Relaxed crystal structures

Co5Ru11 (P4/mmm), relaxed in r2SCAN:
{"group": "P4/mmm", "cell": {"a": 6.113, "c": 5.761}, "sites": [["Ru", "1a", 0, 0, 0], ["Ru", "1b", 0, 0, 0.5], ["Ru", "1c", 0.5, 0.5, 0], ["Ru", "8r", 0.2535, 0.2535, 0.2536], ["Co", "1d", 0.5, 0.5, 0.5], ["Co", "2e", 0, 0.5, 0.5], ["Co", "2f", 0, 0.5, 0]]}

Co5Ru11 (P4/mmm), relaxed in r2SCAN:
{"group": "P4/mmm", "cell": {"a": 5.232, "c": 7.407}, "sites": [["Ru", "1a", 0, 0, 0], ["Ru", "1b", 0, 0, 0.5], ["Ru", "1c", 0.5, 0.5, 0], ["Ru", "8r", 0.2522, 0.2522, 0.253], ["Co", "1d", 0.5, 0.5, 0.5], ["Co", "2e", 0, 0.5, 0.5], ["Co", "2f", 0, 0.5, 0]]}

Fe11Rh5 (P4/mmm), relaxed in r2SCAN:
{"group": "P4/mmm", "cell": {"a": 5.903, "c": 5.885}, "sites": [["Fe", "1a", 0, 0, 0], ["Fe", "1b", 0, 0, 0.5], ["Fe", "1c", 0.5, 0.5, 0], ["Fe", "8r", 0.2473, 0.2473, 0.2475], ["Rh", "1d", 0.5, 0.5, 0.5], ["Rh", "2e", 0, 0.5, 0.5], ["Rh", "2f", 0, 0.5, 0]]}

Fe11Ir5 (P4/mmm), relaxed in r2SCAN:
{"group": "P4/mmm", "cell": {"a": 5.929, "c": 5.907}, "sites": [["Fe", "1a", 0, 0, 0], ["Fe", "1b", 0, 0, 0.5], ["Fe", "1c", 0.5, 0.5, 0], ["Fe", "8r", 0.2472, 0.2472, 0.2474], ["Ir", "1d", 0.5, 0.5, 0.5], ["Ir", "2e", 0, 0.5, 0.5], ["Ir", "2f", 0, 0.5, 0]]}

Fe11Pt5 (P4/mmm), relaxed in r2SCAN:
{"group": "P4/mmm", "cell": {"a": 5.546, "c": 6.926}, "sites": [["Fe", "1a", 0, 0, 0], ["Fe", "1b", 0, 0, 0.5], ["Fe", "1c", 0.5, 0.5, 0], ["Fe", "8r", 0.247, 0.247, 0.2455], ["Pt", "1d", 0.5, 0.5, 0.5], ["Pt", "2e", 0, 0.5, 0.5], ["Pt", "2f", 0, 0.5, 0]]}

Co5Os11 (P4/mmm), relaxed in r2SCAN:
{"group": "P4/mmm", "cell": {"a": 5.28, "c": 7.434}, "sites": [["Os", "1a", 0, 0, 0], ["Os", "1b", 0, 0, 0.5], ["Os", "1c", 0.5, 0.5, 0], ["Os", "8r", 0.2521, 0.2521, 0.2525], ["Co", "1d", 0.5, 0.5, 0.5], ["Co", "2e", 0, 0.5, 0.5], ["Co", "2f", 0, 0.5, 0]]}

Fe11Ru5 (P4/mmm), relaxed in r2SCAN:
{"group": "P4/mmm", "cell": {"a": 5.877, "c": 5.852}, "sites": [["Fe", "1a", 0, 0, 0], ["Fe", "1b", 0, 0, 0.5], ["Fe", "1c", 0.5, 0.5, 0], ["Fe", "8r", 0.2485, 0.2485, 0.2488], ["Ru", "1d", 0.5, 0.5, 0.5], ["Ru", "2e", 0, 0.5, 0.5], ["Ru", "2f", 0, 0.5, 0]]}

Fe11Os5 (P4/mmm), relaxed in r2SCAN:
{"group": "P4/mmm", "cell": {"a": 5.887, "c": 5.842}, "sites": [["Fe", "1a", 0, 0, 0], ["Fe", "1b", 0, 0, 0.5], ["Fe", "1c", 0.5, 0.5, 0], ["Fe", "8r", 0.2483, 0.2483, 0.2478], ["Os", "1d", 0.5, 0.5, 0.5], ["Os", "2e", 0, 0.5, 0.5], ["Os", "2f", 0, 0.5, 0]]}
